Relaxed point defects in TaRu3 (P-6m2)

Each is one defect in a periodic cell, named by the atoms that it adds and removes. Nearby atoms may have rearranged, and its site needn't be the most stable one. Unless it was free, the lattice is the bulk crystal's, which may come from another functional.

One interstitial H atom (HRu27Ta9), relaxed in r2SCAN with the lattice free:
37
Lattice="4.1352 7.1624 0 4.1352 -7.1624 0 0 0 -8.9281" pbc="T T T"
H 6.92 0.793 -7.618
Ru 2.785 -3.178 -6.56
Ru 5.543 -3.187 -6.553
Ru 1.413 -0.802 -6.56
Ru 4.157 -0.802 -6.56
Ru 2.785 1.591 -6.553
Ru 4.162 3.976 -6.553
Ru 4.194 -5.556 -6.546
Ru 6.92 -0.834 -6.546
Ru 5.511 1.607 -6.546
Ru 2.785 -4.774 -4.467
Ru 1.405 -2.391 -4.472
Ru 4.165 -2.391 -4.472
Ru 0.031 -0.005 -4.467
Ru 2.785 -0.001 -4.472
Ru 5.539 -0.005 -4.467
Ru 1.409 2.386 -4.463
Ru 4.161 2.386 -4.463
Ru 2.785 4.77 -4.463
Ru 4.166 -5.572 -2.374
Ru 2.785 -3.184 -2.386
Ru 5.54 -3.185 -2.374
Ru 1.409 -0.8 -2.386
Ru 4.162 -0.8 -2.386
Ru 6.92 -0.802 -2.374
Ru 2.785 1.586 -2.374
Ru 5.539 1.591 -2.374
Ru 4.166 3.978 -2.374
Ta 2.785 -4.758 -0.029
Ta 1.408 -2.389 -0.004
Ta 4.162 -2.389 -0.004
Ta 0.045 -0.012 -0.029
Ta 2.785 -0.005 -0.004
Ta 5.525 -0.012 -0.029
Ta 1.409 2.386 0
Ta 4.161 2.386 0
Ta 2.785 4.769 0

One interstitial N atom (NRu48Ta16), relaxed in r2SCAN with the lattice free:
65
Lattice="0 0 -8.8993 -5.5305 -9.5792 0 -5.5305 9.5792 0" pbc="T T T"
Ta -5.54 -4.759 -8.89
Ta -2.752 -4.759 -8.89
Ta -6.893 -2.416 -8.89
Ta -4.146 -2.393 -8.879
Ta -1.4 -2.416 -8.89
Ta -5.499 -0.002 -8.89
Ta -2.794 -0.002 -8.89
Ta -4.146 2.403 -8.879
Ta -5.524 4.789 -8.879
Ta -2.768 4.789 -8.879
N -9.677 0.8 -7.608
Ru -5.674 -7.897 -6.593
Ru -9.677 -0.963 -6.593
Ru -8.149 1.682 -6.593
Ru -6.917 -5.585 -6.518
Ru -4.146 -5.546 -6.538
Ru -8.297 -3.196 -6.518
Ru -5.522 -3.187 -6.512
Ru -2.771 -3.187 -6.512
Ru -6.877 -0.816 -6.538
Ru -4.146 -0.804 -6.512
Ru -1.415 -0.816 -6.538
Ru -5.526 1.604 -6.518
Ru -2.767 1.604 -6.518
Ru -6.906 3.994 -6.518
Ru -4.146 3.994 -6.511
Ru -5.526 6.383 -6.518
Ru -11.043 0.012 -4.456
Ru -8.31 0.012 -4.456
Ru -9.677 2.378 -4.456
Ru -8.294 -4.787 -4.434
Ru -5.531 -4.79 -4.442
Ru -6.915 -2.394 -4.442
Ru -4.146 -2.393 -4.428
Ru -5.53 0.006 -4.442
Ru -2.763 0.006 -4.442
Ru -6.906 2.4 -4.432
Ru -4.146 2.397 -4.434
Ru -1.386 2.4 -4.432
Ru -8.291 4.789 -4.442
Ru -5.529 4.792 -4.435
Ru -6.908 7.186 -4.442
Ru -4.146 7.181 -4.432
Ru -5.536 -7.976 -2.361
Ru -4.146 -5.585 -2.368
Ru -5.534 -3.194 -2.362
Ru -2.758 -3.194 -2.362
Ru -9.677 -0.804 -2.361
Ru -6.911 -0.796 -2.368
Ru -4.146 -0.79 -2.362
Ru -1.381 -0.796 -2.368
Ru -8.287 1.603 -2.361
Ru -6.913 -5.576 -2.346
Ru -8.287 -3.197 -2.346
Ru -5.52 1.595 -2.346
Ru -2.772 1.595 -2.346
Ru -6.91 4.003 -2.346
Ru -4.146 3.994 -2.343
Ru -5.536 6.383 -2.346
Ta -4.146 -7.12 -0.022
Ta -8.24 -0.029 -0.022
Ta -0.052 -0.029 -0.022
Ta -6.896 2.406 -0.02
Ta -1.396 2.406 -0.02
Ta -4.146 7.169 -0.02

One interstitial C atom (CRu48Ta16), relaxed in r2SCAN with the lattice free:
65
Lattice="0 0 -8.9087 -5.5296 -9.5775 0 -5.5296 9.5775 0" pbc="T T T"
Ta -4.143 -7.127 -8.861
Ta -8.24 -0.03 -8.861
Ta -0.046 -0.03 -8.861
Ta -6.892 2.402 -8.897
Ta -1.395 2.402 -8.897
Ta -4.143 7.163 -8.897
Ru -6.907 -5.578 -6.563
Ru -8.282 -3.198 -6.563
Ru -5.517 1.589 -6.563
Ru -2.769 1.589 -6.563
Ru -6.909 3.999 -6.563
Ru -4.143 3.989 -6.566
Ru -5.535 6.379 -6.563
Ru -5.534 -7.978 -6.54
Ru -4.143 -5.584 -6.532
Ru -5.536 -3.2 -6.543
Ru -2.751 -3.2 -6.543
Ru -9.673 -0.809 -6.54
Ru -6.905 -0.801 -6.532
Ru -4.143 -0.788 -6.543
Ru -1.382 -0.801 -6.532
Ru -8.282 1.599 -6.54
Ru -8.29 -4.79 -4.475
Ru -5.53 -4.792 -4.46
Ru -6.912 -2.399 -4.46
Ru -4.143 -2.396 -4.478
Ru -5.525 0.004 -4.46
Ru -2.762 0.004 -4.46
Ru -6.897 2.4 -4.483
Ru -4.143 2.393 -4.475
Ru -1.39 2.4 -4.483
Ru -8.286 4.785 -4.46
Ru -5.526 4.787 -4.475
Ru -6.904 7.178 -4.46
Ru -4.143 7.168 -4.483
Ru -11.039 0.008 -4.447
Ru -8.307 0.008 -4.447
Ru -9.673 2.374 -4.447
Ru -6.917 -5.586 -2.39
Ru -4.143 -5.55 -2.363
Ru -8.293 -3.203 -2.39
Ru -5.518 -3.19 -2.39
Ru -2.768 -3.19 -2.39
Ru -6.875 -0.819 -2.363
Ru -4.143 -0.808 -2.39
Ru -1.412 -0.819 -2.363
Ru -5.519 1.602 -2.39
Ru -2.768 1.602 -2.39
Ru -6.899 3.991 -2.39
Ru -4.143 3.989 -2.395
Ru -5.523 6.374 -2.39
Ru -5.66 -7.905 -2.308
Ru -9.673 -0.955 -2.308
Ru -8.156 1.673 -2.308
C -9.673 0.797 -1.344
Ta -5.536 -4.762 -0.012
Ta -2.751 -4.762 -0.012
Ta -6.889 -2.419 -0.012
Ta -4.143 -2.396 -0.017
Ta -1.398 -2.419 -0.012
Ta -5.496 -0.007 -0.012
Ta -2.79 -0.007 -0.012
Ta -4.143 2.398 -0.024
Ta -5.521 4.785 -0.024
Ta -2.765 4.785 -0.024

One interstitial B atom (BRu48Ta16), relaxed in r2SCAN with the lattice free:
65
Lattice="0 0 -8.9203 -5.5306 -9.5793 0 -5.5306 9.5793 0" pbc="T T T"
Ta -8.299 -4.783 -8.897
Ta -5.54 -4.751 -8.914
Ta -2.753 -4.751 -8.914
Ta -6.892 -2.409 -8.914
Ta -4.146 -2.385 -8.914
Ta -1.401 -2.409 -8.914
Ta -5.498 0.005 -8.914
Ta -2.794 0.005 -8.914
Ta -4.146 2.41 -8.897
Ta -5.524 4.797 -8.897
B -9.677 0.808 -7.535
Ru -5.683 -7.884 -6.59
Ru -4.146 -5.549 -6.566
Ru -9.677 -0.967 -6.59
Ru -6.886 -0.803 -6.566
Ru -1.406 -0.803 -6.566
Ru -8.14 1.695 -6.59
Ru -6.927 -5.569 -6.528
Ru -8.293 -3.201 -6.528
Ru -5.523 -3.18 -6.537
Ru -2.77 -3.18 -6.537
Ru -4.146 -0.796 -6.537
Ru -5.513 1.614 -6.528
Ru -2.779 1.614 -6.528
Ru -6.896 4.011 -6.528
Ru -4.146 4.001 -6.521
Ru -5.53 6.378 -6.528
Ru -5.534 -4.78 -4.464
Ru -6.914 -2.39 -4.464
Ru -11.047 0.017 -4.485
Ru -8.306 0.017 -4.485
Ru -5.526 0.014 -4.464
Ru -2.766 0.014 -4.464
Ru -9.677 2.39 -4.485
Ru -8.289 4.799 -4.464
Ru -6.909 7.19 -4.464
Ru -8.295 -4.78 -4.438
Ru -4.146 -2.385 -4.445
Ru -6.889 2.417 -4.427
Ru -4.146 2.405 -4.438
Ru -1.403 2.417 -4.427
Ru -5.528 4.799 -4.438
Ru -4.146 7.168 -4.427
Ru -5.535 -7.97 -2.388
Ru -6.906 -5.566 -2.352
Ru -4.146 -5.574 -2.398
Ru -8.281 -3.185 -2.352
Ru -5.541 -3.19 -2.379
Ru -2.751 -3.19 -2.379
Ru -9.677 -0.796 -2.388
Ru -6.908 -0.791 -2.398
Ru -4.146 -0.775 -2.379
Ru -1.385 -0.791 -2.398
Ru -8.288 1.61 -2.388
Ru -5.521 1.595 -2.352
Ru -2.771 1.595 -2.352
Ru -6.917 4.013 -2.352
Ru -5.542 6.395 -2.352
Ru -4.146 4.001 -2.344
Ta -4.146 -7.11 -0.085
Ta -8.238 -0.023 -0.085
Ta -0.054 -0.023 -0.085
Ta -6.898 2.412 -0.012
Ta -1.394 2.412 -0.012
Ta -4.146 7.179 -0.012

One interstitial He atom (HeRu48Ta16), relaxed in r2SCAN with the lattice free:
65
Lattice="0.0001 -0.0002 -8.914 -5.5239 -9.5677 -0.0001 -5.5241 9.5678 0.0003" pbc="T T T"
Ta -4.141 -2.397 -8.91
Ta -4.141 -7.012 -8.835
Ta -8.137 -0.09 -8.834
Ta -0.144 -0.09 -8.835
Ru -5.53 -7.973 -6.551
Ru -6.903 -5.583 -6.551
Ru -8.282 -3.196 -6.551
Ru -9.665 -0.812 -6.551
Ru -8.276 1.594 -6.551
Ru -5.52 1.588 -6.551
Ru -2.763 1.588 -6.551
Ru -6.903 3.985 -6.551
Ru -5.525 6.372 -6.55
Ru -4.141 -5.581 -6.538
Ru -5.525 -3.196 -6.537
Ru -2.758 -3.196 -6.537
Ru -6.899 -0.805 -6.538
Ru -4.141 -0.799 -6.537
Ru -1.384 -0.805 -6.538
Ru -4.141 3.982 -6.541
Ru -5.524 -4.788 -4.452
Ru -6.904 -2.399 -4.452
Ru -4.141 -2.397 -4.462
Ru -5.521 -0.004 -4.452
Ru -2.762 -0.004 -4.452
Ru -6.902 2.388 -4.466
Ru -4.141 2.385 -4.463
Ru -1.381 2.388 -4.466
Ru -8.282 4.779 -4.452
Ru -5.524 4.779 -4.463
Ru -2.759 4.779 -4.463
Ru -6.903 7.168 -4.452
Ru -4.141 7.169 -4.466
Ru -11.044 -0.004 -4.445
Ru -8.286 -0.004 -4.445
Ru -9.665 2.385 -4.445
Ru -5.567 -7.953 -2.379
Ru -6.907 -5.585 -2.375
Ru -4.141 -5.586 -2.367
Ru -8.285 -3.199 -2.375
Ru -5.519 -3.193 -2.376
Ru -2.763 -3.193 -2.376
Ru -9.665 -0.854 -2.379
Ru -6.903 -0.803 -2.367
Ru -4.141 -0.806 -2.376
Ru -1.38 -0.803 -2.367
Ru -8.239 1.615 -2.379
Ru -5.519 1.592 -2.375
Ru -2.764 1.592 -2.375
Ru -6.899 3.983 -2.375
Ru -4.141 3.981 -2.387
Ru -5.522 6.369 -2.375
He -9.665 0.792 -0.585
Ta -6.898 -7.184 -0.003
Ta -5.548 -4.744 -0.003
Ta -9.665 -2.392 -0.002
Ta -6.877 -2.443 -0.003
Ta -5.47 -0.005 -0.003
Ta -2.812 -0.005 -0.003
Ta -6.908 2.384 -0.002
Ta -4.141 2.404 -0.008
Ta -8.258 4.825 -0.003
Ta -5.507 4.77 -0.008
Ta -2.775 4.77 -0.008
Ta -6.929 7.126 -0.003
